Relaxed point defects in SiSeS (P21/c)

Each is one defect in a periodic cell, named by the atoms that it adds and removes. Nearby atoms may have rearranged, and its site needn't be the most stable one. Unless it was free, the lattice is the bulk crystal's, which may come from another functional.

One interstitial N atom (NS16Se16Si16, charge +5), loosely relaxed in r2SCAN+rVV10:
49
Lattice="5.0347 -7.6851 5.6134 5.0347 7.6851 5.6134 -3.2261 0 11.9167" pbc="T T T"
Se 0.982 0.724 2.954
Si 4.347 -0.929 4.911
Se 4.016 4.493 5.496
Se 3.439 -2.893 5.642
S 3.367 0.805 5.748
S 0.059 -0.797 5.916
Si 5.287 1.016 6.581
Si -0.865 1.018 6.673
Si 3.43 -2.663 7.907
Si 3.753 4.858 7.89
N 5.135 -2.321 8.077
S 2.798 3.013 8.393
S 6.176 -3.405 8.478
S 2.962 -4.659 8.552
Se 2.233 -0.918 8.683
Se 5.824 0.94 8.802
S 5.649 4.658 8.822
Se -0.605 1.046 8.934
Si 4.919 -5.102 9.263
Si 4.692 2.812 9.326
Si 3.19 6.7 10.65
Si 2.573 -1.016 10.941
S 8.853 0.597 11.121
Se 2.362 4.488 11.435
Se 5.181 -4.778 11.502
Se 1.68 -2.962 11.656
S 4.596 -0.657 11.668
S 1.672 0.804 11.703
Se 4.44 3.175 11.708
S -1.494 -0.844 11.767
Si 3.6 0.988 12.521
Si -2.45 0.901 12.61
Si 2.146 4.834 13.824
Si 1.952 -2.82 13.922
Se 7.629 -0.973 14.05
S 1.223 2.985 14.378
S 1.217 -4.721 14.593
Se 0.789 -0.967 14.587
S 3.966 -2.909 14.659
Se 4.252 0.968 14.712
S 4.052 4.67 14.74
Si 3.233 -4.816 15.271
Si 3.127 2.826 15.302
Si 1.615 6.665 16.552
S 7.212 0.662 17.096
S 3.134 -0.515 17.543
Se 3.57 -4.838 17.581
Se 2.879 3.213 17.693
Se 6.037 -0.984 19.963

One interstitial Ni atom (NiS16Se16Si16, charge +2, atomic moments summing to 1.8 μB), relaxed in r2SCAN+rVV10:
49
Lattice="5.0347 -7.6851 5.6134 5.0347 7.6851 5.6134 -3.2261 0 11.9167" pbc="T T T"
Se 1.163 1.007 2.865
Si 4.348 6.634 4.878
Si 4.33 -0.986 4.994
Se 3.245 4.815 5.628
Se 3.277 -2.877 5.657
S 3.585 0.882 5.675
S -0.244 -0.92 5.94
Si 5.618 1.01 6.365
Si -0.94 0.987 6.603
Si 3.614 -2.868 7.921
Si 3.572 4.85 7.902
S 2.995 -4.819 8.568
S 5.643 -2.903 8.612
Se 2.364 -1.091 8.643
Se 5.943 0.965 8.62
S 2.813 2.965 8.578
S 5.576 4.694 8.628
Se -0.594 0.974 8.877
Si 4.995 -4.812 9.296
Si 4.814 2.815 9.308
Si 2.672 -1.083 10.898
Si 2.774 6.68 10.851
S 8.681 0.863 11.195
Se 5.28 -4.87 11.548
Se 1.622 4.819 11.542
Se 1.6 -2.925 11.636
S 4.677 -0.868 11.581
S 1.927 0.89 11.589
Se 5.081 2.852 11.59
S -1.87 -0.933 11.867
Si 4.003 1.015 12.319
Ni 0.304 1.179 13.337
Si 1.908 4.849 13.787
Si 2.016 -2.859 13.87
Se 7.511 -0.964 14.202
S 4.04 -2.933 14.538
Se 0.72 -1.066 14.601
Se 4.27 0.899 14.579
S 1.134 2.942 14.614
S 3.888 4.655 14.56
S 1.313 -4.709 14.662
Si 3.378 -4.859 15.202
Si 3.218 2.77 15.298
S 7.102 0.887 17.172
Se 3.665 -4.919 17.547
S 3.129 -0.858 17.535
Se 3.481 2.866 17.546
Si 2.414 -6.747 18.163
Se 5.83 -1.013 20.146

One interstitial Ni atom (NiS16Se16Si16, charge +4), loosely relaxed in r2SCAN+rVV10:
49
Lattice="5.0347 -7.6851 5.6134 5.0347 7.6851 5.6134 -3.2261 0 11.9167" pbc="T T T"
Se 1.334 0.978 2.781
Si 4.228 -0.907 4.936
Se 3.372 -2.879 5.632
Se 3.912 4.467 5.582
S 3.299 0.844 5.759
S -0.136 -0.849 5.874
Si 5.268 1.045 6.522
Si 3.7 -2.813 7.906
Si 3.782 4.806 8.04
S 3.146 -4.82 8.459
S 5.757 -2.823 8.549
S 2.886 2.958 8.58
Se 2.355 -1.097 8.663
Se 5.905 0.921 8.676
Se -0.552 1.048 8.78
S 5.721 4.606 8.844
Si 5.137 -4.749 9.198
Si 4.827 2.752 9.485
Si 2.9 6.727 10.745
Si 2.582 -1.126 10.939
S 8.785 0.616 11.182
Se 1.68 4.884 11.349
Se 5.359 -4.772 11.452
Se 1.567 -3.019 11.626
S -1.62 -0.91 11.608
S 4.563 -0.856 11.697
S 1.768 0.824 11.725
Se 5.015 2.827 11.75
Si 4.179 -6.618 12.118
Si 3.86 1.008 12.437
Si -2.472 0.845 12.47
Ni 0.179 1.068 13.319
Si 1.898 4.919 13.594
Si 1.973 -2.855 13.852
Se 7.731 -0.949 14.04
S 1.027 3.051 14.366
Se 0.587 -1.043 14.534
S 3.839 4.72 14.503
S 3.985 -2.858 14.56
S 1.288 -4.701 14.677
Se 4.086 0.973 14.73
Si 3.378 -4.83 15.157
Si 2.994 2.897 15.159
Si 1.415 6.622 16.538
S 7.205 0.938 17.004
Se 3.684 -4.943 17.51
S 3.027 -0.567 17.486
Se 2.812 3.239 17.589
Se 5.82 -0.954 20

One interstitial Ni atom (NiS16Se16Si16), loosely relaxed in r2SCAN+rVV10:
49
Lattice="5.0347 -7.6851 5.6134 5.0347 7.6851 5.6134 -3.2261 0 11.9167" pbc="T T T"
Se 0.982 1.034 2.957
Si 4.411 -1.198 4.928
Se 3.006 -2.964 5.558
S 3.69 0.697 5.646
Se 3.338 4.853 5.631
S -0.206 -0.849 5.997
Si 5.632 -6.6 6.33
Ni 5.268 -2.732 6.33
Si 3.569 -2.814 7.817
Si 3.631 4.843 7.898
S 2.882 2.943 8.543
S 2.892 -4.693 8.61
S 5.661 -2.917 8.61
Se 2.464 -0.979 8.586
Se 6.007 0.93 8.607
S 5.64 4.679 8.611
Se -0.652 1.024 8.933
Si 4.902 -4.809 9.299
Si 4.882 2.788 9.281
Si 2.772 -1.033 10.843
Si 2.819 6.687 10.896
S 8.667 0.908 11.227
S 2.027 0.847 11.549
Se 5.236 -4.8 11.564
Se 1.647 -2.872 11.553
S 4.775 -0.905 11.584
Se 5.149 2.82 11.552
Se 1.703 4.84 11.61
S -1.825 -0.76 11.913
Si 4.092 -6.634 12.27
Si 4.036 0.98 12.27
Si 1.977 -2.82 13.805
Si 1.984 4.847 13.881
Se 7.547 -1.004 14.241
S 1.236 -4.705 14.503
S 4.001 -2.953 14.497
Se 4.375 0.97 14.53
S 1.23 2.951 14.534
Se 0.903 -0.992 14.582
S 3.977 4.698 14.632
Si 3.243 -4.811 15.202
Si 3.233 2.79 15.266
Si 1.189 6.722 16.838
S 7.12 0.905 17.163
Se 3.466 -4.688 17.501
S 3.316 -0.96 17.529
Se 3.553 2.747 17.528
Si 2.468 0.881 18.255
Se 5.903 -0.981 20.187

One interstitial Ni atom (NiS16Se16Si16, charge +1, atomic moments summing to 0.9 μB), loosely relaxed in r2SCAN+rVV10:
49
Lattice="5.0347 -7.6851 5.6134 5.0347 7.6851 5.6134 -3.2261 0 11.9167" pbc="T T T"
Se 0.991 0.97 2.987
Si 4.37 6.664 4.904
Se 3.316 -2.882 5.523
S 3.616 0.879 5.578
Se 3.309 4.806 5.649
S -0.243 -0.879 6.02
Si 5.618 0.992 6.349
Si 5.605 -6.719 6.361
Ni 5.584 -2.917 6.499
Si 3.693 -2.803 7.873
Si 3.613 4.838 7.914
S 2.969 -4.697 8.533
Se 2.556 -0.975 8.553
Se 5.972 0.943 8.593
S 2.868 2.947 8.59
S 5.631 4.688 8.616
S 5.738 -2.938 8.751
Se -0.704 1.018 8.951
Si 4.939 -4.872 9.346
Si 4.872 2.813 9.313
Si 2.828 -1.015 10.837
Si 2.788 6.67 10.885
S 8.645 0.852 11.252
Se 1.678 -2.859 11.512
S 2.085 0.876 11.501
Se 5.2 -4.827 11.606
S 4.818 -0.899 11.603
Se 5.206 2.845 11.571
Se 1.653 4.833 11.599
S -1.871 -0.86 11.916
Si 4.048 -6.67 12.286
Si 4.08 0.999 12.271
Si 1.952 -2.805 13.774
Si 1.962 4.847 13.864
Se 7.53 -0.997 14.231
Se 0.84 -0.919 14.429
S 1.184 -4.672 14.496
Se 4.369 0.98 14.54
S 1.216 2.952 14.532
S 3.942 -2.933 14.554
S 3.962 4.709 14.605
Si 3.188 -4.818 15.203
Si 3.223 2.809 15.252
Si 1.08 -0.958 16.677
S 7.089 0.891 17.153
Se 3.521 -4.849 17.523
S 3.088 -0.947 17.493
Se 3.557 2.781 17.523
Se 5.87 -0.983 20.168

One interstitial Ni atom (NiS16Se16Si16, charge +3, atomic moments summing to 2.4 μB), loosely relaxed in r2SCAN+rVV10:
49
Lattice="5.0347 -7.6851 5.6134 5.0347 7.6851 5.6134 -3.2261 0 11.9167" pbc="T T T"
Se 1.163 0.989 2.879
Si 4.311 -0.985 4.974
Se 3.552 4.662 5.631
Se 3.352 -2.912 5.658
S 3.477 0.835 5.709
S -0.237 -0.909 5.935
Si 5.48 1.013 6.428
Si 3.648 -2.86 7.93
Si 3.668 4.844 7.977
S 3.019 -4.815 8.555
S 5.677 -2.901 8.638
Se 5.947 0.956 8.643
S 2.866 2.966 8.597
Se 2.386 -1.093 8.654
S 5.651 4.684 8.728
Se -0.618 0.975 8.873
Si 5.01 -4.813 9.3
Si 4.85 2.806 9.387
Si 2.794 6.692 10.82
Si 2.662 -1.093 10.91
S 8.683 0.768 11.201
Se 1.623 4.825 11.468
Se 5.273 -4.844 11.555
Se 1.583 -2.942 11.628
S 4.663 -0.877 11.628
S 1.926 0.894 11.586
Se 5.095 2.842 11.66
S -1.776 -0.89 11.835
Si 4.096 -6.685 12.213
Si 3.986 1.007 12.352
Ni 0.274 1.167 13.291
Si 1.897 4.855 13.707
Si 1.992 -2.864 13.864
Se 7.572 -0.962 14.148
S 1.081 2.959 14.529
S 3.855 4.657 14.542
S 1.281 -4.717 14.644
S 4.009 -2.929 14.552
Se 0.703 -1.059 14.59
Se 4.212 0.896 14.634
Si 3.345 -4.861 15.196
Si 3.135 2.783 15.239
Si 1.249 6.637 16.728
S 7.11 0.894 17.128
Se 3.629 -4.906 17.546
S 3.115 -0.749 17.52
Se 3.165 3.018 17.552
Si 2.422 -6.747 18.183
Se 5.837 -1.014 20.118

One interstitial B atom (BS16Se16Si16, charge +3), relaxed in r2SCAN+rVV10:
49
Lattice="5.0347 -7.6851 5.6134 5.0347 7.6851 5.6134 -3.2261 0 11.9167" pbc="T T T"
Se 0.965 1.059 2.958
Se 3.449 4.874 5.629
Se 3.536 -3.061 5.679
S 3.617 0.75 5.678
S -0.157 -0.711 6.035
Si 5.594 -6.609 6.34
B 5.564 -3.017 6.349
Si 5.604 0.849 6.482
Si 3.717 4.867 7.908
Si 3.324 -2.747 8.006
S 5.55 -2.905 8.306
S 2.918 2.966 8.516
Se 2.311 -0.887 8.621
S 5.725 4.627 8.642
S 2.779 -4.678 8.656
Se 5.952 0.82 8.695
Se -0.637 1.207 8.93
Si 4.827 -4.858 9.272
Si 4.882 2.781 9.309
Si 2.654 -0.997 10.919
Si 2.873 6.742 10.899
S 8.665 0.949 11.216
Se 5.221 -4.632 11.488
Se 1.503 -2.848 11.552
S 4.677 -0.948 11.565
S 1.99 0.907 11.59
Se 5.183 2.792 11.57
Se 1.797 4.868 11.615
S -1.771 -0.647 11.84
Si 4.086 -6.504 12.245
Si 4.028 0.974 12.279
Si 1.884 -2.747 13.776
Si 2.029 4.851 13.896
Se 7.619 -0.984 14.24
S 3.925 -2.796 14.431
Se 0.745 -0.879 14.465
Se 4.35 0.908 14.541
S 1.221 2.96 14.541
S 1.169 -4.574 14.643
S 3.987 4.648 14.735
Si 3.228 -4.652 15.163
Si 3.209 2.727 15.271
Si 1.051 -1.005 16.656
Si 1.218 6.757 16.787
S 7.138 0.974 17.126
S 3.051 -1.316 17.524
Se 3.545 -4.603 17.57
Se 3.613 2.503 17.56
Se 5.945 -0.949 20.14

One interstitial B atom (BS16Se16Si16, charge +1), loosely relaxed in r2SCAN+rVV10:
49
Lattice="5.0347 -7.6851 5.6134 5.0347 7.6851 5.6134 -3.2261 0 11.9167" pbc="T T T"
Se 0.977 1.018 2.944
Si 4.077 -1.077 4.824
Se 2.765 -2.782 5.425
S 3.566 0.866 5.574
Se 3.362 4.816 5.622
S -0.199 -0.777 5.921
Si 5.513 0.933 6.415
B 5.353 -2.24 7.447
Si 3.4 -2.596 7.607
Si 3.585 4.846 7.889
S 3.11 -4.485 8.541
S 6.409 -3.074 8.588
Se 2.24 -0.894 8.578
Se 5.878 0.914 8.64
S 2.806 2.974 8.589
S 5.604 4.645 8.557
Se -0.675 1.056 8.858
Si 5.098 -4.714 9.264
Si 4.799 2.822 9.319
Si 2.69 -1.024 10.815
Si 2.821 6.742 10.845
S 8.714 0.879 11.197
Se 5.279 -4.723 11.538
S 4.723 -0.947 11.489
Se 1.595 -2.867 11.566
S 2.007 0.857 11.569
Se 5.147 2.792 11.573
Se 1.741 4.885 11.605
S -1.808 -0.847 11.942
Si 4.096 -6.57 12.197
Si 4.032 0.93 12.246
Si 1.963 -2.811 13.811
Si 2.048 4.835 13.873
Se 7.532 -0.973 14.191
S 3.974 -2.933 14.511
Se 0.942 -0.876 14.507
Se 4.41 0.894 14.505
S 1.269 2.927 14.499
S 1.188 -4.652 14.552
S 4.025 4.629 14.667
Si 3.224 -4.815 15.194
Si 3.256 2.712 15.226
Si 1.222 6.683 16.83
S 7.13 0.975 17.081
Se 3.553 -4.804 17.453
Se 3.627 2.533 17.51
S 2.817 -1.265 17.881
Si 2.46 -6.648 18.209
Se 6.007 -0.963 20.167

One interstitial B atom (BS16Se16Si16, charge -1), loosely relaxed in r2SCAN+rVV10:
49
Lattice="5.0347 -7.6851 5.6134 5.0347 7.6851 5.6134 -3.2261 0 11.9167" pbc="T T T"
Se 0.872 1.051 2.894
Se 3.336 4.745 5.595
Se 3.286 -2.726 5.693
S 3.731 0.929 5.681
S -0.534 -0.888 6.033
Si 3.639 4.887 7.897
Si 3.55 -2.669 7.973
S 5.702 4.751 8.517
S 2.848 -4.573 8.634
Se 2.321 -0.867 8.642
Se 6.082 0.976 8.607
S 3.015 2.935 8.602
S 5.569 -2.816 8.661
Se -0.769 1.068 8.848
Si 4.874 -4.75 9.291
Si 5.032 2.886 9.301
Si 2.471 -0.802 10.947
S 8.7 0.783 10.995
Se 5.313 -4.864 11.521
Se 5.557 2.942 11.513
Se 1.694 -2.832 11.623
S 4.464 -0.53 11.604
S 1.187 0.789 11.558
Se 1.931 3.979 11.636
S -1.842 -0.889 11.897
Si 3.972 -6.613 12.178
Si 4.152 1.404 12.47
B 2.235 2.039 12.487
Si 2.113 4.596 13.772
Si 1.982 -2.745 13.871
Se 7.544 -0.998 14.138
S 1.628 2.479 14.357
S 1.189 -4.59 14.585
S 3.988 -2.893 14.589
Se 0.897 -0.887 14.608
Se 4.889 1.048 14.618
S 4.068 4.663 14.652
Si 3.218 -4.784 15.24
Si 3.598 2.709 15.363
Si 7.379 -0.956 16.614
Si 1.219 6.553 16.727
Si 1.223 -0.941 16.865
S 7.075 1.248 17.045
Se 3.439 -4.785 17.516
S 3.265 -0.818 17.501
Se 3.604 2.903 17.604
Si 2.387 -6.688 18.148
Si 2.524 1.023 18.282
Se 5.936 -1.284 20.036

One interstitial B atom (BS16Se16Si16, charge -3), loosely relaxed in r2SCAN+rVV10:
49
Lattice="5.0347 -7.6851 5.6134 5.0347 7.6851 5.6134 -3.2261 0 11.9167" pbc="T T T"
Se 0.732 0.837 2.919
Se 3.366 -2.879 5.597
S 3.665 0.821 5.56
Se 3.173 4.667 5.754
S -0.149 -1.059 5.985
Si 5.665 1.033 6.316
Si -1.048 0.734 6.772
Si 3.621 -2.849 7.873
Si 3.459 4.84 7.978
S 2.757 -4.68 8.511
Se 2.542 -0.977 8.595
Se 5.954 0.988 8.579
S 5.524 4.706 8.604
S 5.585 -3.096 8.664
S 2.805 2.917 8.712
Se -0.382 0.959 9.017
Si 4.721 -4.978 9.311
Si 4.835 2.831 9.321
Si 2.753 -0.967 10.889
S 8.771 0.485 10.927
Si 2.763 6.34 11.113
S 1.916 0.92 11.429
Se 5.06 -5.043 11.539
Se 5.236 2.826 11.546
Se 1.766 -2.887 11.59
S 4.697 -0.765 11.715
Se 1.831 4.459 11.922
S -1.744 -1.069 12.032
Si 3.876 1.15 12.319
Si -2.655 0.771 12.538
Si 2.121 -2.902 13.85
Si 1.813 5.266 14.258
Se 7.401 -1.077 14.441
S 1.388 -4.799 14.493
Se 0.96 -1.054 14.532
Se 4.315 1.164 14.556
S 4.09 -3.038 14.661
S 3.929 4.865 14.744
S 1.114 3.164 14.779
Si 3.379 -4.981 15.288
Si 3.147 2.984 15.322
S 6.417 1.529 16.505
Si 1.38 6.201 16.62
Si 1.243 -1.033 16.804
S 3.232 -0.848 17.546
Se 3.505 -5.006 17.572
B 7.098 0.304 17.626
Se 3.448 2.934 17.611
Se 6.185 -0.279 19.39

One interstitial B atom (BS16Se16Si16, charge -2, atomic moments summing to 0.5 μB), loosely relaxed in r2SCAN+rVV10:
49
Lattice="5.0347 -7.6851 5.6134 5.0347 7.6851 5.6134 -3.2261 0 11.9167" pbc="T T T"
Se 0.839 1.064 2.783
Si 4.291 -1.023 4.94
Se 3.197 -2.837 5.641
Se 3.444 4.636 5.569
S 3.593 0.807 5.822
S -0.07 -0.774 5.88
Si 5.64 0.943 6.418
Si -0.824 1.098 6.598
Si 3.751 4.799 7.823
Si 3.691 -2.447 7.938
S 2.979 2.934 8.546
S 5.768 -2.853 8.618
S 5.73 4.651 8.612
S 2.905 -4.365 8.652
Se 5.958 0.863 8.681
Se 2.26 -0.695 8.828
Se -0.621 1.102 8.874
Si 4.922 -4.676 9.204
Si 4.952 2.793 9.37
Si 2.99 6.806 10.679
S 8.715 0.641 10.791
Si 2.224 -0.507 11.083
Se 1.882 4.937 11.184
Se 5.308 -4.755 11.473
Se 1.491 -2.652 11.59
Se 5.371 2.995 11.582
S -1.799 -0.905 11.798
S 1.166 1.266 11.777
S 4.2 -0.421 11.872
Si 4.042 1.511 12.759
B 2.138 2.204 13.112
Si 2.22 4.247 13.35
Si 1.81 -2.811 13.809
Se 7.745 -0.935 13.998
S 1.189 -4.78 14.381
S 3.836 -2.874 14.513
Se 0.653 -1.051 14.6
S 4.007 4.496 14.554
Se 5.068 1.117 14.769
S 1.636 2.002 14.971
Si 3.169 -4.798 15.152
Si 3.557 2.62 15.534
Si 1.292 6.409 16.554
S 7.256 0.954 17.085
Se 3.278 -4.739 17.425
S 3.133 -0.853 17.44
Se 3.63 2.804 17.785
Si 2.356 -6.726 18.028
Se 5.967 -1.655 19.92

One interstitial B atom (BS16Se16Si16, atomic moments summing to 0.5 μB), loosely relaxed in r2SCAN+rVV10:
49
Lattice="5.0347 -7.6851 5.6134 5.0347 7.6851 5.6134 -3.2261 0 11.9167" pbc="T T T"
Se 0.908 1.082 2.932
S 3.708 0.93 5.632
Se 3.276 4.773 5.629
Se 3.291 -2.75 5.682
S -0.204 -0.837 5.958
Si 3.667 4.797 7.89
Si 3.545 -2.694 7.957
S 5.701 4.718 8.533
S 2.836 -4.612 8.592
Se 2.334 -0.883 8.627
Se 6.077 0.975 8.574
S 5.556 -2.83 8.676
S 2.982 2.921 8.654
Se -0.749 1.006 8.892
Si 4.843 -4.753 9.293
Si 5.018 2.845 9.325
Si 2.839 6.666 10.838
Si 2.47 -0.84 10.926
S 8.678 0.83 11.129
S 1.191 0.788 11.519
Se 5.499 2.936 11.534
Se 1.795 4.761 11.513
Se 5.151 -4.79 11.559
Se 1.65 -2.863 11.595
S 4.472 -0.591 11.599
S -1.867 -0.878 11.931
Si 4.043 -6.648 12.245
Si 4.168 1.329 12.498
B 2.262 1.695 12.668
Si 1.942 -2.797 13.847
Si 2.083 4.777 13.768
Se 7.573 -1.039 14.184
S 1.599 2.56 14.168
S 1.186 -4.675 14.54
S 3.954 -2.935 14.56
Se 0.855 -0.945 14.59
S 4.043 4.743 14.609
Se 4.91 1.114 14.659
Si 3.201 -4.818 15.235
Si 3.565 2.774 15.304
Si 1.208 -0.952 16.845
Si 1.174 6.609 16.816
S 7.072 0.834 17.158
Se 3.463 -4.767 17.506
S 3.248 -0.808 17.481
Se 3.544 2.94 17.555
Si 2.406 -6.661 18.191
Si 2.499 1.037 18.243
Se 5.853 -1.186 20.154

One interstitial B atom (BS16Se16Si16, charge +2, atomic moments summing to 0.5 μB), loosely relaxed in r2SCAN+rVV10:
49
Lattice="5.0347 -7.6851 5.6134 5.0347 7.6851 5.6134 -3.2261 0 11.9167" pbc="T T T"
Se 0.933 0.917 2.967
Se 3.264 4.861 5.618
Se 3.528 -3.111 5.7
S 3.822 0.805 5.668
S -0.231 -0.78 5.98
Si 5.557 -6.758 6.349
B 5.581 -3.223 6.29
Si 3.602 4.891 7.893
Si 3.393 -2.826 8.017
S 5.599 -3.091 8.291
Se 2.474 -0.903 8.634
Se 6.051 1.038 8.645
S 2.87 2.993 8.561
S 5.606 4.761 8.642
S 2.773 -4.728 8.703
Se -0.671 1.06 8.919
Si 4.826 -4.967 9.276
Si 4.867 2.863 9.314
Si 9.369 -0.988 10.461
Si 2.737 -0.96 10.951
S 8.621 0.896 11.229
Se 5.227 -4.736 11.493
Se 1.57 -2.797 11.573
S 2.017 0.936 11.591
Se 5.148 2.897 11.594
Se 1.681 4.898 11.56
S 4.738 -0.852 11.659
S -1.88 -0.822 11.837
Si 4.058 -6.577 12.245
Si 4.032 1.068 12.339
Si 1.94 -2.779 13.814
Si 1.971 4.928 13.823
Se 7.503 -0.948 14.207
S 3.993 -2.943 14.422
S 1.236 3.044 14.521
S 1.186 -4.625 14.618
Se 0.86 -0.929 14.58
Se 4.334 1.058 14.616
S 3.973 4.821 14.555
Si 3.233 -4.773 15.151
Si 3.236 2.943 15.278
Si 7.824 -0.94 16.469
Si 1.237 -1.036 16.8
S 7.095 0.97 17.144
Se 3.504 3.104 17.541
Se 3.53 -4.832 17.552
S 3.132 -1.615 17.586
Si 2.637 1.141 18.283
Se 5.837 -0.919 20.123

One interstitial Li atom (LiS16Se16Si16, charge -1), loosely relaxed in r2SCAN+rVV10:
49
Lattice="5.0347 -7.6851 5.6134 5.0347 7.6851 5.6134 -3.2261 0 11.9167" pbc="T T T"
Se 0.993 0.999 3.001
Si 4.436 -1.007 5.015
S 3.7 0.896 5.648
Se 3.256 -2.831 5.686
Se 2.833 4.777 5.656
S -0.345 -0.892 5.998
Si 3.395 4.784 7.787
Si 3.561 -2.877 7.945
S 5.471 4.762 8.423
S 2.839 -4.773 8.608
Se 2.449 -1.014 8.633
Se 6.047 1.069 8.567
S 5.554 -2.977 8.673
S 2.808 2.905 8.661
Se -0.821 0.933 8.964
Si 4.856 2.894 9.23
Si 4.855 -4.899 9.338
Si 2.816 -0.978 10.883
S 9.002 0.51 11.143
S 2.166 1.005 11.441
Se 5.294 2.93 11.492
Se 1.633 4.734 11.492
Se 5.086 -4.883 11.615
Se 1.686 -2.799 11.608
S 4.828 -0.82 11.574
S -0.984 -0.493 12.086
Si 4.168 1.11 12.221
Si 3.918 -6.702 12.3
Si -2.384 0.908 12.587
Li 0.412 1.173 13.117
Si 1.823 4.901 13.757
Si 1.977 -2.825 13.874
Se 7.437 -0.995 14.208
S 3.88 4.76 14.437
S 1.208 -4.695 14.541
Se 4.344 1.056 14.494
S 3.98 -2.967 14.578
S 1.17 2.997 14.609
Se 0.809 -1.042 14.685
Si 3.221 2.906 15.218
Si 3.209 -4.844 15.308
Si 7.732 -1.054 16.454
Si 1.468 6.168 16.717
S 6.951 0.808 17.177
Se 3.551 2.928 17.475
Se 3.415 -4.666 17.564
S 3.237 -0.847 17.572
Si 2.498 1.058 18.227
Se 5.632 -1.094 20.091

One interstitial Li atom (LiS16Se16Si16, atomic moments summing to 0.5 μB), loosely relaxed in r2SCAN+rVV10:
49
Lattice="5.0347 -7.6851 5.6134 5.0347 7.6851 5.6134 -3.2261 0 11.9167" pbc="T T T"
Se 0.952 1.006 2.978
Si 4.416 -1.022 4.966
S 3.677 0.872 5.618
Se 3.235 4.814 5.646
Se 3.292 -2.878 5.66
S -0.258 -0.891 5.991
Si 5.659 -6.703 6.325
Si 3.595 -2.863 7.915
Si 3.592 4.841 7.859
S 2.865 -4.749 8.608
Se 2.464 -1.011 8.602
Se 6.025 1.004 8.581
S 2.884 2.951 8.595
S 5.606 4.733 8.607
S 5.593 -2.954 8.663
Se -0.721 0.97 8.945
Si 4.894 2.845 9.292
Si 4.869 -4.847 9.35
Si 2.78 6.662 10.842
Si 2.789 -1.023 10.854
S 8.772 0.745 11.093
S 2.105 0.947 11.436
Se 1.669 4.785 11.505
Se 5.175 -4.842 11.612
Se 1.634 -2.83 11.582
S 4.781 -0.873 11.603
Se 5.24 2.861 11.564
S -1.6 -0.769 12.067
Si 4.031 -6.689 12.281
Si 4.099 1.044 12.264
Li 0.288 1.076 13.084
Si 1.959 -2.849 13.843
Si 1.864 4.907 13.773
Se 7.532 -0.977 14.197
S 1.23 -4.731 14.54
Se 4.278 1.007 14.535
S 3.96 -2.947 14.574
Se 0.754 -1.074 14.621
S 1.159 3.006 14.565
S 3.871 4.768 14.55
Si 3.238 -4.847 15.266
Si 3.192 2.878 15.254
Si 1.354 6.538 16.694
S 7.064 0.856 17.162
Se 3.512 -4.783 17.549
Se 3.545 2.886 17.504
S 3.216 -0.872 17.56
Si 2.47 1.018 18.241
Se 5.698 -1 20.048

One interstitial Li atom (LiS32Se32Si32, charge +1), relaxed in r2SCAN+rVV10:
97
Lattice="3.2261 7.6851 -11.9167 -3.2261 7.6851 11.9167 10.0694 0 11.2269" pbc="T T T"
Se 3.377 10.528 -5.969
S 2.976 6.793 -5.949
Si 2.245 8.682 -5.26
Se 5.668 6.684 -3.303
Se 2.561 8.669 -2.997
S 2.157 12.399 -2.972
S 2.179 4.705 -2.95
Si 1.453 2.807 -2.303
Si 1.431 10.507 -2.28
Si 5.994 6.672 -1.045
S 5.261 8.555 -0.352
Se 8.383 10.537 -0.367
Se 4.867 4.822 -0.315
S 8.003 6.79 -0.333
Se 1.703 2.798 0.004
S 1.363 6.8 0.016
Se 1.744 10.538 -0.015
S 1.29 14.476 0.013
Si 7.276 8.687 0.351
Si 0.508 0.973 0.694
Si 0.63 8.691 0.701
Si 5.194 4.905 1.934
Si 5.198 12.512 1.908
Se 10.701 6.676 2.312
S 7.206 4.725 2.643
Se 7.612 8.682 2.612
S 4.467 10.635 2.598
S 7.196 12.415 2.624
S 4.435 3.045 2.745
Se 4.071 6.727 2.661
Se 3.972 14.289 2.673
Se 0.932 0.97 2.941
S 0.565 4.721 2.993
Se 0.944 8.668 2.964
S 0.539 12.395 2.988
Si 6.478 10.514 3.326
Si 6.496 2.847 3.364
Si -0.17 2.843 3.692
Si -0.184 10.504 3.679
Si 11.031 6.663 4.576
Si 4.384 6.69 4.931
Si 4.357 14.365 4.943
Se 9.922 4.814 5.297
S 10.304 8.558 5.255
Se 9.914 12.496 5.278
S 3.646 0.899 5.594
Se 6.799 2.862 5.618
Se 3.261 4.842 5.632
S 6.397 6.809 5.629
S 3.655 8.581 5.613
Se 6.783 10.555 5.589
Se 3.249 12.516 5.638
S 6.378 14.491 5.604
Se 0.137 10.527 5.943
S -0.25 6.788 5.966
Si 5.662 1.013 6.308
Si 5.673 8.705 6.309
Si -0.976 8.68 6.644
Si 10.215 12.52 7.544
Si 10.232 4.845 7.562
Si 3.584 4.844 7.891
Si 3.579 12.538 7.903
S 9.506 2.946 8.25
S 9.487 10.634 8.238
Se 9.064 14.356 8.248
Se 9.109 6.683 8.273
Se 5.971 0.977 8.568
S 2.839 2.962 8.577
S 5.592 4.711 8.601
Se 2.47 6.698 8.602
Se 6.004 8.688 8.572
S 2.862 10.645 8.588
S 5.596 12.42 8.598
Se -0.657 8.652 8.917
Si 4.851 2.823 9.286
Si 4.88 10.525 9.281
Si 9.42 6.672 10.537
Si 9.347 14.322 10.508
Si 2.778 6.662 10.853
S 8.587 0.839 11.205
Se 8.305 4.819 11.244
S 8.686 8.56 11.221
Se 8.267 12.473 11.245
S 2.091 8.631 11.45
Se 1.624 4.849 11.568
S 4.775 6.809 11.59
Se 5.209 10.558 11.554
Si 4.094 8.725 12.255
Li 0.4 8.925 13.223
Si 8.617 4.848 13.505
Si 8.595 12.519 13.512
S 7.896 2.953 14.2
Se 7.489 6.681 14.226
S 7.869 10.629 14.203
Se 4.299 8.655 14.525
Si 7.805 6.659 16.489
S 7.079 8.553 17.172
